Relaxed point defects in BeSiN2 (Pna21)

Each is one defect in a periodic cell, named by the atoms that it adds and removes. Nearby atoms may have rearranged, and its site needn't be the most stable one. Unless it was free, the lattice is the bulk crystal's, which may come from another functional.

One interstitial Na atom (Be16N32NaSi16, net moment 1 μB), relaxed in r2SCAN with the lattice free:
65
Lattice="4.9862 -5.7698 4.7062 4.9474 -5.8013 -4.7035 19.9605 -11.4903 0.044" pbc="T T T"
N 17.809 -12.275 -2.977
N 22.832 -15.167 -2.869
N 20.312 -13.725 -2.92
N 15.377 -10.815 -2.898
N 12.918 -9.402 -2.869
N 10.321 -7.909 -2.878
N 7.847 -6.507 -2.929
N 5.384 -5.068 -2.896
Be 24.457 -18.099 -2.315
Si 21.981 -16.61 -2.333
Si 19.493 -15.162 -2.324
Be 17.012 -13.717 -2.338
Be 14.528 -12.307 -2.313
Si 12.083 -10.829 -2.284
Si 9.535 -9.341 -2.276
Be 7.021 -7.965 -2.341
N 24.296 -18.333 -0.659
N 22.006 -16.684 -0.581
N 19.564 -15.113 -0.571
N 17.072 -13.607 -0.602
N 17.073 -10.802 -0.583
N 14.594 -9.426 -0.555
N 11.921 -8.051 -0.575
N 7 -7.93 -0.556
N 7.169 -5.051 -0.615
N 4.57 -3.507 -0.636
N 2.055 -2.125 -0.578
N 14.544 -12.317 -0.528
N 19.548 -12.247 -0.528
N 12.076 -10.879 -0.545
N 9.498 -9.394 -0.544
N 9.517 -6.525 -0.53
Si 22.688 -18.254 -0.07
Be 27.784 -20.91 0.05
Si 25.292 -19.523 0.014
Be 20.324 -16.611 0.027
Be 17.859 -15.089 0.04
Be 22.796 -14.982 -0.011
Si 20.37 -13.688 0.034
Si 12.897 -12.302 0.026
Si 17.887 -12.219 0.007
Be 10.362 -10.864 0.029
Be 15.366 -10.848 0.027
Be 12.883 -9.442 0.032
Si 10.308 -7.971 0.032
Si 7.866 -6.506 0.02
Si 15.443 -13.752 0.054
Be 5.941 -4.359 0.194
Na 24.008 -16.653 0.542
N 22.9 -15.152 1.82
N 20.364 -13.733 1.777
N 17.828 -12.235 1.754
N 15.382 -10.786 1.819
N 12.893 -9.404 1.802
N 10.344 -7.971 1.769
N 7.866 -6.478 1.779
N 5.511 -4.939 1.869
Si 12.03 -10.836 2.35
Si 9.521 -9.402 2.347
Be 7.039 -7.954 2.338
Be 24.542 -18.084 2.441
Si 22.003 -16.596 2.373
Si 19.546 -15.153 2.396
Be 17.004 -13.73 2.352
Be 14.525 -12.25 2.394

One interstitial C atom (Be16CN32Si16), relaxed in r2SCAN with the lattice free:
65
Lattice="4.9999 -5.7665 4.6788 -5.0225 -5.7969 4.6655 0.0101 11.5309 -18.7285" pbc="T T T"
N -0.384 7.95 -14.651
Be 0.396 6.485 -14.045
N -2.148 5.03 -12.308
N 2.901 5.047 -12.299
N 0.39 6.473 -12.286
Be 2.069 3.564 -11.814
Be -0.442 4.992 -11.814
Be -2.932 3.56 -11.739
N -0.418 2.123 -10.088
N 2.091 3.605 -9.99
N -0.437 5.013 -9.996
N -2.931 3.588 -9.948
Si 0.41 3.558 -9.587
Be 0.404 0.677 -9.441
Be -2.113 2.099 -9.436
Be 2.911 2.147 -9.398
C 0.229 3.314 -7.773
N 0.416 0.617 -7.63
N -2.185 2.035 -7.634
N 2.921 2.142 -7.591
Be -0.419 -0.814 -7.054
Si -3.007 0.628 -7.051
Si 2.063 0.698 -7.037
Si -0.584 1.89 -7.033
N -0.428 -0.789 -5.287
N -2.923 0.644 -5.301
N 2.112 0.682 -5.289
N -0.434 2.105 -5.31
Si 0.419 -2.2 -4.712
Si -2.079 -0.771 -4.734
Si 2.929 -0.751 -4.716
Be 0.419 0.689 -4.705
N 0.388 -2.224 -2.959
N -2.032 -0.701 -2.984
N 0.453 0.714 -2.955
N 2.926 -0.721 -2.947
Si -0.436 -3.656 -2.373
Be 2.079 -2.201 -2.36
Be -0.378 -0.725 -2.38
Be -2.647 -2.108 -2.233
N -4.324 -1.786 -2.133
N -0.375 -3.625 -0.624
N 2.078 -2.152 -0.586
N -0.403 -0.749 -0.591
N -2.774 -2.204 -0.483
Be 0.402 -5.083 -0.036
Be -2.052 -3.658 0.006
Be 2.899 -3.636 -0.024
Si 0.426 -2.186 -0.035
N 0.42 -4.998 1.742
N 2.907 -3.648 1.733
N 0.387 -2.196 1.721
N -2.068 -3.676 1.766
Si -2.939 -5.085 2.305
Si 2.077 -5.081 2.303
Si -0.427 -3.598 2.324
Be -0.47 -6.268 2.444
N -2.935 -5.082 4.062
N 2.098 -5.111 4.056
N -0.511 -6.417 4.174
Si 0.434 -7.936 4.389
Si -2.136 -6.506 4.678
Si 2.959 -6.501 4.685
N 0.374 -7.988 6.29
Si -0.441 -9.408 6.881

One interstitial F atom (Be16FN32Si16, net moment 1 μB), relaxed in r2SCAN with the lattice free:
65
Lattice="-4.9512 5.814 -4.7004 4.9928 -5.7781 -4.7005 0.0401 -11.5577 -18.7578" pbc="T T T"
N 2.156 -13.691 -24.01
N -0.302 -9.396 -24.043
N -2.871 -7.921 -24.009
Be 0.499 -10.843 -23.445
N 0.527 -10.82 -21.669
N -2.033 -6.464 -21.658
N -4.483 -5.069 -21.669
Si 4.602 -15.276 -21.102
Be 2.104 -13.763 -21.097
Si -0.312 -9.391 -21.102
Be -2.81 -7.923 -21.089
N -0.315 -9.379 -19.358
N 2.163 -10.87 -19.342
N -0.325 -6.492 -19.292
N -2.799 -5.056 -19.341
Be 0.459 -10.849 -18.764
Si 0.491 -7.961 -18.755
Si -1.981 -6.487 -18.751
Si 2.909 -12.321 -18.701
N 0.41 -8.138 -17.029
N -2.022 -6.498 -16.985
N -2.008 -3.613 -16.986
N -4.494 -2.181 -16.977
Si 2.112 -10.849 -16.397
Be 2.107 -7.947 -16.432
Si -2.826 -5.058 -16.395
Be -0.512 -6.866 -16.255
F 0.765 -6.078 -16.251
N -0.318 -3.576 -14.708
N 2.093 -7.914 -14.645
N -2.85 -2.129 -14.628
N -0.471 -6.635 -14.508
Be 2.942 -9.389 -14.09
Be 0.458 -5.066 -14.091
Be -2.037 -3.613 -14.072
Si 0.458 -8.002 -14.026
N -2.002 -0.649 -12.36
N 0.452 -5.033 -12.307
N -2.043 -3.645 -12.303
Si 2.11 -5.057 -11.769
Si -0.393 -3.591 -11.775
Be 2.102 -7.945 -11.717
Be -0.372 -6.52 -11.711
N 2.165 -5.079 -10.03
N -0.388 -3.542 -10.041
N -0.391 -0.711 -9.982
N -2.806 0.775 -9.979
Be 0.482 -4.972 -9.508
Si 2.956 -6.504 -9.399
Si 0.434 -2.136 -9.414
Si -2.042 -0.694 -9.413
N 0.667 -4.472 -7.917
N -2.075 -0.702 -7.653
N -4.547 3.604 -7.658
N 0.406 -2.078 -7.649
N -2.034 2.148 -7.606
Si 2.123 -5.015 -7.061
Si -0.426 -3.472 -7.046
Be -0.383 -0.688 -7.046
N -0.388 -0.755 -5.268
Be 2.947 -3.621 -4.691
Si 0.463 -2.173 -4.704
Be -2.03 2.165 -4.689
N -1.972 2.182 -2.908
Be -0.395 -0.723 -2.363

One interstitial Zn atom (Be16N32Si16Zn), relaxed in r2SCAN with the lattice free:
65
Lattice="5.0022 -5.7624 4.7562 4.9901 -5.7663 -4.7484 19.9928 -11.5215 0.0201" pbc="T T T"
Be 18.673 -13.643 -3.262
N 7.834 -6.469 -2.96
N 5.421 -4.963 -2.97
N 22.826 -15.183 -2.886
N 20.317 -13.75 -2.866
N 17.957 -12.155 -2.932
N 15.406 -10.839 -2.931
N 12.902 -9.413 -2.91
N 10.3 -7.957 -2.929
Be 24.588 -17.982 -2.381
Be 14.465 -12.251 -2.372
Si 22.053 -16.626 -2.282
Si 12.033 -10.804 -2.334
Si 9.503 -9.378 -2.339
Be 7.012 -7.931 -2.324
Si 19.643 -15.271 -2.229
Zn 16.82 -13.673 -2.202
N 24.621 -17.894 -0.699
N 14.607 -9.422 -0.655
N 12.061 -10.833 -0.583
N 17.058 -10.85 -0.561
N 9.508 -9.372 -0.591
N 11.933 -7.923 -0.62
N 9.472 -6.505 -0.562
N 7.077 -5.037 -0.595
N 4.568 -3.567 -0.599
N 22.089 -16.658 -0.538
N 19.591 -15.148 -0.513
N 14.521 -12.281 -0.537
N 19.538 -12.269 -0.497
N 6.952 -7.914 -0.517
N 2.045 -2.155 -0.544
N 17.025 -13.682 -0.313
Si 25.184 -19.419 0.011
Si 23.013 -18.155 -0.016
Be 22.863 -15.174 0.043
Si 12.871 -12.248 0.03
Be 10.393 -10.774 0.028
Be 15.381 -10.823 0.004
Be 12.95 -9.288 -0.049
Si 10.311 -7.931 -0.042
Si 7.821 -6.504 0.022
Be 5.391 -5.013 -0.041
Be 27.798 -20.886 0.052
Be 20.413 -16.637 0.062
Be 17.879 -15.163 0.095
Si 15.334 -13.692 0.094
Si 20.401 -13.701 0.051
Si 17.894 -12.231 0.098
N 10.135 -7.933 1.707
N 20.362 -13.723 1.793
N 17.894 -12.237 1.833
N 13.025 -9.442 1.83
N 7.806 -6.468 1.792
N 5.402 -5.005 1.836
N 22.867 -15.147 1.852
N 15.429 -10.867 1.858
Si 22.043 -16.562 2.431
Si 19.563 -15.164 2.379
Be 17.024 -13.705 2.397
Be 14.514 -12.279 2.423
Si 12.05 -10.808 2.401
Si 9.477 -9.38 2.391
Be 7.04 -7.937 2.419
Be 24.63 -17.892 2.544

One interstitial Ni atom (Be16N32NiSi16), relaxed in r2SCAN with the lattice free:
65
Lattice="5.0002 -5.7715 4.7277 -5.0165 5.767 4.7395 0.0166 -11.5432 -18.9288" pbc="T T T"
N 2.121 -13.682 -14.779
N -0.394 -9.337 -14.807
N -2.896 -7.927 -14.759
Be 0.506 -10.703 -14.285
N 0.563 -10.647 -12.496
N -2.102 -6.475 -12.437
N -4.535 -4.98 -12.364
Si 4.583 -15.139 -11.832
Be 2.128 -13.713 -11.831
Si -0.408 -9.365 -11.829
Be -2.886 -7.946 -11.817
N 2.131 -10.831 -10.079
N -0.376 -9.369 -10.072
N -2.854 -5.062 -10.078
N -0.413 -6.513 -10.027
Si 2.933 -12.261 -9.468
Si 0.43 -7.938 -9.467
Si -2.057 -6.488 -9.462
Be 0.474 -10.766 -9.435
N 0.365 -7.96 -7.709
N -2.101 -6.461 -7.701
N -2.036 -3.595 -7.659
N -4.639 -2.156 -7.679
Si 2.108 -10.819 -7.102
Be 2.032 -7.961 -7.104
Be -0.407 -6.488 -7.099
Si -2.868 -5.014 -7.095
N 2.032 -7.94 -5.263
N -0.437 -6.505 -5.293
N -0.406 -3.587 -5.336
N -2.937 -2.156 -5.319
Be 2.929 -9.367 -4.718
Si 0.395 -7.927 -4.708
Be 0.396 -5.036 -4.708
Be -2.083 -3.604 -4.729
N -2.31 -0.732 -3.022
N 0.409 -5.007 -2.915
N -2.075 -3.633 -2.942
N -4.596 0.745 -2.915
Be 2.076 -7.92 -2.371
Be -0.421 -6.478 -2.361
Si 2.064 -5.036 -2.363
Si -0.429 -3.568 -2.345
Ni -0.952 -1.202 -1.771
N 2.107 -5.06 -0.609
N -0.381 -3.608 -0.571
N -2.956 0.746 -0.572
N -0.352 -0.706 -0.074
Si 2.879 -6.5 -0.02
Be 0.413 -5.063 0.019
Si 0.482 -2.219 0.045
Si -2.149 -0.697 0
Be -0.405 -0.696 1.737
N -4.511 3.542 1.725
N 0.458 -2.235 1.811
N -2.177 -0.698 1.778
N -2.07 2.132 1.798
Si 2.053 -5.053 2.387
Si -0.42 -3.608 2.379
N -0.405 -0.717 4.479
Be 2.921 -3.612 4.735
Si 0.46 -2.224 4.686
Be -2.082 2.145 4.739
Be -0.097 -0.558 6.149
N -2.068 2.108 6.539

One interstitial B atom (BBe16N32Si16, net moment 1 μB), relaxed in r2SCAN with the lattice free:
65
Lattice="4.9479 5.7573 4.7063 -4.9275 -5.7578 4.6851 0.0812 -11.6195 -18.7825" pbc="T T T"
N 0.481 -10.877 -16.978
N 2.389 -8.256 -14.614
Be 0.49 -10.909 -14.083
N -2.019 -12.332 -12.357
N 0.484 -10.895 -12.304
N 0.472 -8.091 -12.278
N 2.907 -6.564 -12.324
Be -2.789 -13.808 -11.738
Si -0.381 -9.488 -11.723
Be 2.137 -8.047 -11.694
N -0.409 -9.448 -9.968
N 2.156 -5.143 -10.001
N 4.647 -3.663 -9.962
N 2.106 -7.998 -9.948
Si -1.961 -12.466 -9.381
Be 0.441 -10.897 -9.373
Si 0.451 -8.014 -9.4
Si 2.961 -6.575 -9.402
Si -4.179 -13.928 -9.335
N 0.438 -8.029 -7.66
N 0.447 -5.02 -7.685
N -2.004 -9.448 -7.608
N 2.922 -3.721 -7.582
Si -2.842 -10.882 -7.069
Be -0.432 -6.423 -7.114
Si 2.061 -5.174 -7.097
Si -0.338 -9.437 -7.033
B 0.676 -6.486 -5.372
N -0.662 -5.984 -5.442
N 1.945 -5.394 -5.339
N 2.065 -2.206 -5.255
N 4.562 -0.826 -5.268
Be -4.449 -10.847 -4.74
Be -1.976 -9.408 -4.693
Be 0.207 -4.831 -4.583
Be 2.936 -3.581 -4.628
N -2.066 -6.5 -2.96
N 2.838 -0.739 -2.969
N 0.44 -5.045 -2.907
N 0.396 -2.188 -2.93
Be -2.853 -7.977 -2.368
Be -0.364 -6.571 -2.379
Si -0.402 -3.62 -2.332
Be 2.091 -2.189 -2.337
N -0.279 -3.654 -0.599
N 2.107 -2.155 -0.562
N 1.939 0.725 -0.575
Si -2.014 -6.534 -0.024
Be -1.917 -3.741 0.017
Si 0.453 -2.188 -0.003
Si 2.835 -0.663 -0.006
N 0.408 -2.19 1.75
N -2.024 -3.669 1.807
N 2.906 2.104 1.775
Be -0.414 -0.719 2.347
Si -2.9 -5.068 2.354
Si -0.386 -3.625 2.35
Si 2.06 0.688 2.35
N -0.392 -3.471 4.1
N -0.415 -0.713 4.13
N 2.119 0.633 4.098
N 4.519 4.997 4.148
Be -2.101 -3.589 4.687
Si 0.44 -2.111 4.709
Be -0.412 -0.732 7.049

One interstitial Cu atom (Be16CuN32Si16, net moment 1 μB), relaxed in r2SCAN with the lattice free:
65
Lattice="5.0099 5.7672 4.7408 -4.9951 -5.7694 4.728 -0.0268 -11.5345 -18.9348" pbc="T T T"
N 0.381 -10.75 -17.165
N 2.04 -7.935 -14.502
Si -2.08 -12.293 -14.278
Be 0.367 -10.789 -14.237
N -2.034 -12.135 -12.491
N 0.389 -10.764 -12.408
N 0.294 -7.951 -12.415
N 2.892 -6.464 -12.398
Be 2.022 -7.937 -11.852
Si -0.506 -9.37 -11.838
Cu -3.261 -13.661 -11.643
N -0.48 -9.373 -10.092
N 1.965 -7.913 -10.081
N 2.062 -5.087 -10.066
N 4.539 -3.579 -10.068
Be 0.373 -10.788 -9.465
Si 0.314 -7.928 -9.524
Si -2.111 -12.255 -9.419
N 0.091 -7.924 -7.818
N -2.169 -9.411 -7.664
N 0.395 -5.058 -7.686
N 2.859 -3.622 -7.664
Si -2.945 -10.848 -7.084
Si -0.509 -9.363 -7.111
Be -0.514 -6.495 -7.125
Si 2.036 -5.056 -7.092
N -0.481 -6.518 -5.3
N 2.067 -5.094 -5.331
N 1.995 -2.148 -5.288
N 4.49 -0.728 -5.331
Be 0.384 -5.073 -4.76
Be -4.61 -10.855 -4.727
Be -2.135 -9.392 -4.735
Si 0.363 -7.937 -4.699
Be 2.845 -3.611 -4.729
N -2.174 -6.47 -2.977
N 0.262 -2.213 -2.958
N 2.798 -0.698 -2.978
N 0.436 -5.105 -2.941
Be -2.97 -7.931 -2.371
Be -0.483 -6.521 -2.368
Be 2.061 -2.164 -2.353
Si -0.371 -3.754 -2.298
N -0.403 -3.616 -0.578
N 2.037 -2.144 -0.576
N 2.066 0.698 -0.609
N 4.603 2.141 -0.649
Si -2.148 -6.491 -0.013
Si 0.398 -2.169 -0.002
Si 2.882 -0.72 0.005
N 0.367 -2.193 1.746
N 3.034 2.052 1.747
N -2.084 -3.646 1.813
Si -0.432 -3.629 2.339
Be -0.41 -0.705 2.339
Si -2.957 -5.038 2.367
Si 2.044 0.739 2.362
N -0.4 -0.683 4.074
N 2.08 0.72 4.121
N 4.554 5.028 4.183
Be -2.078 -3.608 4.651
Si 0.322 -2.16 4.695
Be 2.89 2.144 4.788
Be -1.441 -2.134 6.247
Be -0.368 -0.594 7.18

One interstitial P atom (Be16N32PSi16, net moment 1 μB), relaxed in r2SCAN with the lattice free:
65
Lattice="-5.0717 5.7706 -4.7248 -5.0772 -5.7597 4.7436 20.2852 11.5247 -0.0173" pbc="T T T"
N -2.62 5.069 -3.089
N 0.624 6.68 -3.025
N 7.999 10.858 -2.976
N 15.528 15.101 -2.986
N 3 7.987 -2.934
N 5.551 9.312 -2.896
N 10.54 12.276 -2.908
N 13.141 13.643 -2.944
Si 2.192 6.561 -2.359
Be 7.219 9.393 -2.352
Be 9.706 10.826 -2.361
Si 12.22 12.258 -2.394
Si 14.762 13.683 -2.351
Be -3.144 3.548 -2.337
Si 4.616 7.977 -2.347
P -1.301 4.994 -1.986
N -5.512 2.198 -0.579
N -0.393 2.244 -0.6
N 2.122 3.627 -0.553
N 4.603 5.035 -0.559
N 2.156 6.5 -0.599
N 9.74 7.93 -0.61
N 4.62 7.965 -0.599
N 7.204 9.42 -0.596
N 12.204 9.382 -0.608
N 9.696 10.806 -0.555
N 12.256 12.256 -0.636
N 17.387 12.252 -0.62
N -3.085 3.6 -0.505
N 7.061 6.548 -0.543
Si 7.974 5.07 -0.054
Si 15.705 9.287 -0.067
Si 13.03 10.814 -0.058
N 14.784 10.79 -0.148
Be 0.396 0.744 -0.001
Be -4.59 0.832 -0.031
Be 2.957 2.144 -0.002
Be -2.134 2.21 0.017
Si 5.436 3.611 0.037
N -0.319 5.076 -0.001
Si 2.957 5.066 0.008
Be 5.43 6.505 0.045
Be 10.634 6.548 0.047
Be 8.013 7.933 0.013
Be 13.094 7.956 -0.006
Si 10.543 9.371 -0.009
Si 18.193 10.827 -0.014
Si 0.502 3.579 0.081
Be -4.917 -0.683 1.54
Be 9.751 5.091 1.713
N 15.859 9.19 1.66
N -2.134 -0.665 1.771
N 0.336 0.801 1.808
N 2.973 2.104 1.806
N 5.404 3.611 1.791
N 7.937 5.078 1.754
N 13.128 7.957 1.798
N 10.636 6.584 1.853
Be 7.151 3.634 2.346
Be -2.883 -2.195 2.374
Be -0.455 -0.703 2.372
Si 1.955 0.807 2.419
Si 4.64 2.147 2.374
Si 12.284 6.518 2.373
Si 14.81 7.971 2.362
